Relaxed structures from a DFT study of these cases:
- (tert-butyl)phosphine adsorbed on bare Si0.5Ge0.5(100), with buckled dimers (p(2×2))
- the reaction PH2(tBu) → PH(tBu)* + H* (PH2(tBu) = (tert-butyl)phosphine) on bare Si0.5Ge0.5(100), with buckled dimers (p(2×2))
- the reaction PH2(tBu) → PH2* + tBu* (PH2(tBu) = (tert-butyl)phosphine) on bare Si0.5Ge0.5(100), with buckled dimers (p(2×2))

They can include metastable forms and reference structures, such as a clean host or a free molecule. Learned potentials proposed many of the starting structures, and made any amorphous part.

A slab (C4Ge28H27PSi28), relaxed in r2SCAN+rVV10 with the first 32 atoms held:
88
Lattice="11.0667 0 0 0 11.0667 0 0 0 30" pbc="T T F"
H 3.598 0.842 6.015
H 9.121 0.841 6.006
H 4.704 1.916 6.021
H 10.257 1.954 6.036
H 0.807 3.582 6.037
H 6.372 3.599 6.017
H 1.93 4.685 6.029
H 7.483 4.721 6.046
H 9.133 6.326 6.044
H 3.584 6.371 6
H 4.724 7.488 6.036
H 10.237 7.505 6.044
H 0.831 9.102 6.049
H 6.342 9.119 6.042
H 1.928 10.234 6.017
H 7.467 10.225 6.018
Ge 2.767 0 6.959
Ge 8.3 0 6.959
Si 0 2.767 6.959
Ge 5.533 2.767 6.959
Ge 2.767 5.533 6.959
Si 8.3 5.533 6.959
Si 0 8.3 6.959
Si 5.533 8.3 6.959
Si 1.383 1.383 8.343
Ge 6.917 1.383 8.343
Si 4.15 4.15 8.343
Ge 9.683 4.15 8.343
Si 1.383 6.917 8.343
Si 6.917 6.917 8.343
Ge 4.15 9.683 8.343
Ge 9.683 9.683 8.343
Si 2.712 2.825 9.676
Si 0.045 5.525 9.701
Ge 5.544 5.517 9.723
Ge 2.773 8.254 9.739
Si 8.244 8.324 9.691
Si 5.54 11.055 9.713
Ge 0.004 0.035 9.764
Ge 8.347 2.721 9.786
Ge 4.099 1.391 10.977
Ge 9.641 6.904 10.976
Si 1.412 9.675 11.041
Si 1.352 4.15 11.141
Si 6.942 4.13 11.057
Si 9.731 1.389 11.238
Ge 4.185 6.904 11.229
Ge 6.894 9.694 11.18
Si 8.269 5.538 12.348
Si 2.759 11.045 12.349
Ge 5.507 2.771 12.39
Ge 11.047 8.325 12.382
Si 0.027 2.783 12.582
Ge 2.729 5.498 12.626
Si 5.547 8.307 12.641
Ge 8.33 0.02 12.658
Si 1.497 1.355 13.824
Si 7.048 6.883 13.828
Si 4.055 9.733 13.843
Ge 9.581 4.201 13.891
Ge 6.974 1.574 14.039
Ge 4.124 3.997 13.979
Ge 1.437 7.083 14.009
Si 9.655 9.548 13.97
Si 4.858 0.708 14.608
Si 10.373 6.308 14.643
Si 0.654 10.397 14.609
Si 6.091 5.014 14.939
Ge 8.676 7.853 15.438
Ge 3.144 2.202 15.468
Ge 2.384 8.893 15.473
Ge 7.885 3.343 15.605
H 4.872 7.391 16.489
H 2.912 4.764 16.8
P 5.501 6.169 16.823
H 2.619 6.41 17.404
H 6.667 6.629 17.469
H 4.887 3.41 17.719
C 3.001 5.42 17.668
C 4.442 5.493 18.18
H 2.368 5.007 18.457
C 4.971 4.108 18.554
H 6.015 4.143 18.873
H 4.197 7.46 19.095
H 4.375 3.712 19.38
C 4.532 6.457 19.366
H 5.548 6.522 19.76
H 3.881 6.092 20.165

A slab (C4Ge28H27PSi28), relaxed in r2SCAN+rVV10 with the first 32 atoms held:
88
Lattice="11.0667 0 0 0 11.0667 0 0 0 30" pbc="T T F"
H 3.598 0.842 6.015
H 9.121 0.841 6.006
H 4.704 1.916 6.021
H 10.257 1.954 6.036
H 0.807 3.582 6.037
H 6.372 3.599 6.017
H 1.93 4.685 6.029
H 7.483 4.721 6.046
H 9.133 6.326 6.044
H 3.584 6.371 6
H 4.724 7.488 6.036
H 10.237 7.505 6.044
H 0.831 9.102 6.049
H 6.342 9.119 6.042
H 1.928 10.234 6.017
H 7.467 10.225 6.018
Ge 2.767 0 6.959
Ge 8.3 0 6.959
Si 0 2.767 6.959
Ge 5.533 2.767 6.959
Ge 2.767 5.533 6.959
Si 8.3 5.533 6.959
Si 0 8.3 6.959
Si 5.533 8.3 6.959
Si 1.383 1.383 8.343
Ge 6.917 1.383 8.343
Si 4.15 4.15 8.343
Ge 9.683 4.15 8.343
Si 1.383 6.917 8.343
Si 6.917 6.917 8.343
Ge 4.15 9.683 8.343
Ge 9.683 9.683 8.343
Si 2.713 2.824 9.669
Si 0.045 5.522 9.701
Ge 5.543 5.524 9.72
Ge 2.768 8.255 9.746
Si 8.24 8.326 9.684
Si 5.539 11.064 9.718
Ge 0.005 0.03 9.762
Ge 8.348 2.719 9.792
Ge 4.11 1.42 10.985
Ge 9.652 6.924 10.965
Si 1.352 4.133 11.135
Si 6.955 4.157 11.054
Si 1.423 9.694 11.052
Si 9.732 1.372 11.243
Ge 4.179 6.893 11.234
Ge 6.886 9.683 11.176
Si 8.289 5.558 12.344
Ge 5.572 2.779 12.397
Ge 11.063 8.32 12.383
Si 2.779 11.064 12.351
Si 0.056 2.745 12.581
Ge 2.743 5.453 12.626
Si 5.53 8.308 12.643
Ge 8.343 11.043 12.657
Si 7.018 6.884 13.847
Si 4.026 9.738 13.825
Si 1.509 1.317 13.858
Ge 9.6 4.171 13.852
Ge 6.929 1.511 13.975
Ge 1.429 7.034 13.991
Si 9.645 9.498 13.985
Ge 4.071 3.933 14.053
Si 6.181 4.833 14.607
Si 0.655 10.341 14.59
Si 10.381 6.253 14.667
Si 4.958 0.531 14.945
Ge 2.372 8.834 15.435
Ge 7.87 3.311 15.476
Ge 8.668 7.794 15.469
Ge 3.128 2.155 15.585
H 6.211 9.232 16.482
H 8.134 0.804 16.825
P 5.563 10.441 16.826
H 8.447 10.232 17.438
H 4.399 9.961 17.462
C 8.048 0.15 17.695
H 6.136 2.136 17.747
C 6.605 0.054 18.195
H 8.669 0.577 18.486
C 6.056 1.43 18.577
H 5.009 1.378 18.887
H 6.859 9.147 19.094
H 6.64 1.827 19.411
C 6.521 10.147 19.374
H 5.507 10.076 19.772
H 7.173 10.509 20.173

A slab (C4Ge28H27PSi28), relaxed in r2SCAN+rVV10 with the first 32 atoms held:
88
Lattice="11.0667 0 0 0 11.0667 0 0 0 30" pbc="T T F"
H 3.598 0.842 6.015
H 9.121 0.841 6.006
H 4.704 1.916 6.021
H 10.257 1.954 6.036
H 0.807 3.582 6.037
H 6.372 3.599 6.017
H 1.93 4.685 6.029
H 7.483 4.721 6.046
H 9.133 6.326 6.044
H 3.584 6.371 6
H 4.724 7.488 6.036
H 10.237 7.505 6.044
H 0.831 9.102 6.049
H 6.342 9.119 6.042
H 1.928 10.234 6.017
H 7.467 10.225 6.018
Ge 2.767 0 6.959
Ge 8.3 0 6.959
Si 0 2.767 6.959
Ge 5.533 2.767 6.959
Ge 2.767 5.533 6.959
Si 8.3 5.533 6.959
Si 0 8.3 6.959
Si 5.533 8.3 6.959
Si 1.383 1.383 8.343
Ge 6.917 1.383 8.343
Si 4.15 4.15 8.343
Ge 9.683 4.15 8.343
Si 1.383 6.917 8.343
Si 6.917 6.917 8.343
Ge 4.15 9.683 8.343
Ge 9.683 9.683 8.343
Si 2.709 2.828 9.669
Si 0.041 5.527 9.702
Ge 5.542 5.518 9.722
Ge 2.77 8.258 9.746
Si 8.244 8.321 9.684
Si 5.542 11.059 9.717
Ge 0.007 0.037 9.76
Ge 8.347 2.717 9.793
Ge 4.104 1.413 10.974
Ge 9.656 6.931 10.977
Si 1.417 9.696 11.047
Si 1.349 4.141 11.136
Si 6.959 4.155 11.059
Si 9.728 1.369 11.245
Ge 4.185 6.896 11.232
Ge 6.889 9.675 11.174
Si 2.777 0.001 12.349
Si 8.288 5.555 12.348
Ge 5.547 2.775 12.398
Ge 0.017 8.326 12.383
Si 0.034 2.763 12.576
Ge 2.728 5.484 12.623
Si 5.555 8.289 12.648
Ge 8.357 11.014 12.657
Si 1.486 1.333 13.832
Ge 9.574 4.194 13.832
Si 4.045 9.711 13.836
Si 7.048 6.874 13.88
Ge 6.965 1.483 14.01
Ge 4.072 3.981 14.038
Ge 1.388 7.063 13.953
Si 9.649 9.464 14.002
Si 6.199 4.825 14.627
Si 0.642 10.355 14.574
Si 4.846 0.663 14.653
Si 10.488 6.127 14.958
Ge 2.362 8.864 15.428
Ge 3.122 2.175 15.508
Ge 7.88 3.277 15.486
Ge 8.683 7.785 15.551
H 0.634 3.744 16.482
P 0.035 4.974 16.84
H 2.644 6.321 16.772
H 2.923 4.672 17.375
H 9.94 4.528 17.505
C 2.562 5.668 17.644
H 0.715 7.712 17.751
C 1.132 5.617 18.186
H 3.22 6.073 18.417
C 0.637 7.009 18.583
H 10.665 6.988 18.923
H 1.349 3.635 19.075
C 1.051 4.645 19.365
H 1.256 7.388 19.399
H 0.047 4.606 19.792
H 1.737 4.984 20.146

A slab (C4Ge28H27PSi28), relaxed in r2SCAN+rVV10 with the first 32 atoms held:
88
Lattice="11.0667 0 0 0 11.0667 0 0 0 30" pbc="T T F"
H 3.598 0.842 6.015
H 9.121 0.841 6.006
H 4.704 1.916 6.021
H 10.257 1.954 6.036
H 0.807 3.582 6.037
H 6.372 3.599 6.017
H 1.93 4.685 6.029
H 7.483 4.721 6.046
H 9.133 6.326 6.044
H 3.584 6.371 6
H 4.724 7.488 6.036
H 10.237 7.505 6.044
H 0.831 9.102 6.049
H 6.342 9.119 6.042
H 1.928 10.234 6.017
H 7.467 10.225 6.018
Ge 2.767 0 6.959
Ge 8.3 0 6.959
Si 0 2.767 6.959
Ge 5.533 2.767 6.959
Ge 2.767 5.533 6.959
Si 8.3 5.533 6.959
Si 0 8.3 6.959
Si 5.533 8.3 6.959
Si 1.383 1.383 8.343
Ge 6.917 1.383 8.343
Si 4.15 4.15 8.343
Ge 9.683 4.15 8.343
Si 1.383 6.917 8.343
Si 6.917 6.917 8.343
Ge 4.15 9.683 8.343
Ge 9.683 9.683 8.343
Si 2.71 2.822 9.669
Si 0.044 5.521 9.702
Ge 5.544 5.527 9.717
Ge 2.77 8.257 9.746
Si 8.238 8.323 9.685
Si 5.538 11.062 9.718
Ge 0.008 0.031 9.764
Ge 8.35 2.72 9.793
Ge 4.105 1.415 10.983
Si 6.961 4.167 11.049
Ge 9.648 6.92 10.968
Si 1.35 4.133 11.136
Si 1.432 9.699 11.055
Si 9.733 1.372 11.244
Ge 4.18 6.893 11.233
Ge 6.882 9.677 11.176
Ge 5.556 2.8 12.371
Si 8.293 5.553 12.363
Ge 11.061 8.325 12.369
Si 2.795 11.053 12.37
Si 0.057 2.743 12.586
Ge 2.743 5.455 12.621
Ge 8.333 11.046 12.647
Si 5.534 8.297 12.651
Si 1.521 1.326 13.864
Ge 6.896 1.517 13.931
Ge 9.588 4.142 13.877
Si 7.026 6.884 13.868
Si 4.031 9.709 13.854
Ge 4.08 3.944 14.046
Ge 1.406 7.026 13.97
Si 9.646 9.507 13.967
Si 6.193 4.83 14.627
Si 0.647 10.357 14.576
Si 10.37 6.232 14.666
Si 4.938 0.516 14.94
Ge 2.334 8.829 15.421
Ge 7.853 3.26 15.49
Ge 8.689 7.805 15.468
Ge 3.139 2.169 15.586
H 7.27 10.258 16.427
P 6.081 10.923 16.81
H 4.624 8.354 16.968
H 6.604 1.026 17.402
H 6.313 8.061 17.448
C 5.35 8.46 17.778
H 3.372 10.373 17.914
C 5.476 9.913 18.241
H 4.997 7.853 18.616
C 4.128 10.471 18.696
H 4.197 0.457 18.98
H 7.503 9.673 19.017
C 6.523 10.02 19.352
H 3.785 9.907 19.567
H 6.62 11.042 19.723
H 6.212 9.386 20.187

A slab (C4Ge28H27PSi28), relaxed in r2SCAN+rVV10 with the first 32 atoms held:
88
Lattice="11.0667 0 0 0 11.0667 0 0 0 30" pbc="T T F"
H 3.598 0.842 6.015
H 9.121 0.841 6.006
H 4.704 1.916 6.021
H 10.257 1.954 6.036
H 0.807 3.582 6.037
H 6.372 3.599 6.017
H 1.93 4.685 6.029
H 7.483 4.721 6.046
H 9.133 6.326 6.044
H 3.584 6.371 6
H 4.724 7.488 6.036
H 10.237 7.505 6.044
H 0.831 9.102 6.049
H 6.342 9.119 6.042
H 1.928 10.234 6.017
H 7.467 10.225 6.018
Ge 2.767 0 6.959
Ge 8.3 0 6.959
Si 0 2.767 6.959
Ge 5.533 2.767 6.959
Ge 2.767 5.533 6.959
Si 8.3 5.533 6.959
Si 0 8.3 6.959
Si 5.533 8.3 6.959
Si 1.383 1.383 8.343
Ge 6.917 1.383 8.343
Si 4.15 4.15 8.343
Ge 9.683 4.15 8.343
Si 1.383 6.917 8.343
Si 6.917 6.917 8.343
Ge 4.15 9.683 8.343
Ge 9.683 9.683 8.343
Si 2.707 2.828 9.671
Si 0.047 5.518 9.703
Ge 5.542 5.52 9.726
Ge 2.767 8.263 9.745
Si 8.249 8.312 9.68
Si 5.538 11.063 9.719
Ge 0.005 0.039 9.761
Ge 8.345 2.722 9.789
Ge 4.098 1.414 10.981
Ge 9.656 6.917 10.973
Si 6.959 4.152 11.063
Si 1.417 9.7 11.051
Si 9.74 1.392 11.24
Si 1.356 4.136 11.15
Ge 4.165 6.889 11.233
Ge 6.894 9.67 11.164
Si 2.769 0.002 12.363
Ge 5.539 2.786 12.397
Si 8.336 5.506 12.352
Ge 0.035 8.292 12.362
Si 0.028 2.774 12.605
Ge 2.703 5.507 12.65
Si 5.53 8.307 12.629
Ge 8.331 11.059 12.626
Si 6.963 6.797 13.809
Si 1.515 1.365 13.859
Ge 9.664 4.257 13.912
Si 9.76 9.601 13.914
Si 4.023 9.704 13.851
Ge 6.943 1.499 14.006
Ge 4.069 3.993 14.045
Ge 1.26 6.974 14.005
Si 4.823 0.672 14.64
Si 0.766 10.368 14.616
Si 6.218 4.745 14.663
Ge 8.984 7.551 14.944
Si 10.707 5.86 15.429
Ge 2.369 8.763 15.417
Ge 3.137 2.202 15.536
Ge 7.946 3.254 15.486
H 5.911 8.94 16.097
H 7.772 10.691 16.213
P 8.449 8.031 17.208
C 5.874 8.937 17.19
C 7.708 10.658 17.303
H 5.518 7.957 17.516
H 5.131 9.678 17.497
H 6.994 0.359 17.614
H 8.686 10.926 17.712
H 8.067 6.831 17.841
C 7.232 9.291 17.797
H 9.64 8.328 17.899
C 7.174 9.253 19.325
H 6.851 8.278 19.693
H 6.45 9.997 19.669
H 8.14 9.494 19.773

A slab (C4Ge28H27PSi28), relaxed in r2SCAN+rVV10 with the first 32 atoms held:
88
Lattice="11.0667 0 0 0 11.0667 0 0 0 30" pbc="T T F"
H 3.598 0.842 6.015
H 9.121 0.841 6.006
H 4.704 1.916 6.021
H 10.257 1.954 6.036
H 0.807 3.582 6.037
H 6.372 3.599 6.017
H 1.93 4.685 6.029
H 7.483 4.721 6.046
H 9.133 6.326 6.044
H 3.584 6.371 6
H 4.724 7.488 6.036
H 10.237 7.505 6.044
H 0.831 9.102 6.049
H 6.342 9.119 6.042
H 1.928 10.234 6.017
H 7.467 10.225 6.018
Ge 2.767 0 6.959
Ge 8.3 0 6.959
Si 0 2.767 6.959
Ge 5.533 2.767 6.959
Ge 2.767 5.533 6.959
Si 8.3 5.533 6.959
Si 0 8.3 6.959
Si 5.533 8.3 6.959
Si 1.383 1.383 8.343
Ge 6.917 1.383 8.343
Si 4.15 4.15 8.343
Ge 9.683 4.15 8.343
Si 1.383 6.917 8.343
Si 6.917 6.917 8.343
Ge 4.15 9.683 8.343
Ge 9.683 9.683 8.343
Si 2.713 2.827 9.677
Si 0.042 5.519 9.698
Ge 5.542 5.521 9.722
Ge 2.768 8.259 9.739
Si 8.244 8.322 9.691
Si 5.542 11.062 9.716
Ge 0.007 0.03 9.763
Ge 8.351 2.716 9.785
Ge 4.095 1.395 10.985
Si 6.95 4.137 11.047
Ge 9.65 6.906 10.973
Si 1.354 4.151 11.141
Si 1.407 9.672 11.05
Si 9.733 1.38 11.239
Ge 4.182 6.91 11.226
Ge 6.888 9.689 11.178
Si 8.273 5.535 12.345
Ge 5.537 2.778 12.397
Ge 11.026 8.323 12.38
Si 2.759 11.05 12.351
Si 0.049 2.762 12.577
Ge 2.712 5.526 12.625
Si 5.524 8.324 12.645
Ge 8.344 11.056 12.654
Si 1.512 1.323 13.811
Si 7.027 6.903 13.837
Ge 9.611 4.193 13.862
Si 9.686 9.523 13.943
Si 4.027 9.74 13.871
Ge 6.976 1.527 14.027
Ge 4.08 4.025 14.018
Ge 1.442 7.127 14.021
Si 4.843 0.71 14.626
Si 6.192 4.876 14.648
Si 10.391 6.303 14.623
Si 0.534 10.522 14.903
Ge 8.683 7.82 15.426
Ge 3.136 2.225 15.469
Ge 7.889 3.335 15.52
Ge 2.378 8.9 15.559
H 10.345 1.818 16.444
P 11.004 0.614 16.787
H 8.414 10.284 16.859
H 1.112 1.107 17.391
H 8.142 0.863 17.476
H 10.413 8.925 17.726
C 8.534 10.94 17.724
C 9.991 11.013 18.184
H 7.929 10.525 18.535
C 10.531 9.631 18.551
H 0.521 9.666 18.829
H 9.788 1.924 19.088
C 10.126 0.921 19.358
H 9.967 9.245 19.404
H 0.087 0.981 19.718
H 9.498 0.568 20.18
